Relaxed surfaces of Ba4ZnBeP4 (I222)

Miller indices refer to the conventional cell with roughly a = 12.9 Å, b = 6.7 Å, c = 6.2 Å. A slab's termination, or an adsorbate's site, needn't be the most stable one. Unless it was free, the lattice is the bulk crystal's, which may come from another functional.

A (100) slab (8 Ba, 2 Be, 8 P and 2 Zn atoms), relaxed in r2SCAN+rVV10:
20
Lattice="6.263 0 0 0 6.6875 0 0 0 25.9836" pbc="T T F"
Ba 4.679 1.93 7.906
Ba 1.584 4.757 7.906
P 1.634 1.305 8.448
P 4.629 5.382 8.448
Zn 0 0 9.766
Be 3.132 0 9.773
P 4.611 1.276 11.049
P 1.652 5.412 11.049
Ba 1.567 2.081 11.551
Ba 4.696 4.607 11.551
Ba 4.699 1.263 14.433
Ba 1.564 5.425 14.433
P 1.479 2.068 14.934
P 4.784 4.619 14.934
Be 0 3.344 16.211
Zn 3.132 3.344 16.217
P 4.766 2.039 17.536
P 1.497 4.649 17.536
Ba 1.547 1.414 18.078
Ba 4.716 5.274 18.078

A (110) slab (12 Ba, 3 Be, 12 P and 3 Zn atoms), relaxed in r2SCAN+rVV10:
30
Lattice="6.263 0 0 3.1315 7.3399 0 0 0 33.0189" pbc="T T F"
Ba 1.59 3.642 8.096
P 4.621 3.586 8.891
Ba 4.689 0.525 9.592
P 1.649 1.328 10.089
Be 3.162 3.026 10.627
Zn 6.234 3.035 10.645
P 7.902 4.812 11.066
Ba 4.686 5.652 11.396
P 4.606 2.408 12.331
Ba 1.571 2.334 13.265
Ba 7.832 6.748 13.85
P 4.618 6.681 14.766
Ba 4.693 3.543 15.499
P 7.909 4.331 15.997
Be 3.135 6.093 16.509
Zn 6.258 6.093 16.509
P 4.778 0.515 17.022
Ba 1.562 1.304 17.52
P 4.618 5.505 18.253
Ba 7.832 5.439 19.169
Ba 4.703 2.512 19.754
P 1.474 2.438 20.688
Ba 4.686 6.534 21.623
P 4.77 0.034 21.953
Zn 3.102 1.811 22.374
Be 6.293 1.82 22.392
P 4.781 3.518 22.929
Ba 7.82 4.321 23.427
P 1.49 1.261 24.128
Ba 4.721 1.205 24.923

A (100) slab (12 Ba, 3 Be, 12 P and 3 Zn atoms), relaxed in r2SCAN+rVV10 with the first 10 atoms held:
30
Lattice="6.263 0 0 0 6.6875 0 0 0 32.5176" pbc="T T F"
Ba 4.701 1.294 14.434
Ba 1.562 5.394 14.434
P 1.486 2.077 14.933
P 4.777 4.611 14.933
Be 0 3.344 16.259
Zn 3.132 3.344 16.259
P 4.777 2.077 17.585
P 1.486 4.611 17.585
Ba 1.562 1.294 18.084
Ba 4.701 5.394 18.084
Ba 4.679 1.93 7.906
Ba 1.584 4.757 7.906
P 1.634 1.305 8.448
P 4.629 5.382 8.448
Zn 0 0 9.766
Be 3.132 0 9.773
P 4.611 1.276 11.049
P 1.652 5.412 11.049
Ba 1.567 2.081 11.551
Ba 4.696 4.607 11.551
Ba 4.696 2.081 20.967
Ba 1.567 4.607 20.967
P 1.652 1.276 21.468
P 4.611 5.412 21.468
Be 3.132 0 22.745
Zn 0 0 22.751
P 4.629 1.305 24.07
P 1.634 5.382 24.07
Ba 1.584 1.93 24.612
Ba 4.679 4.757 24.612
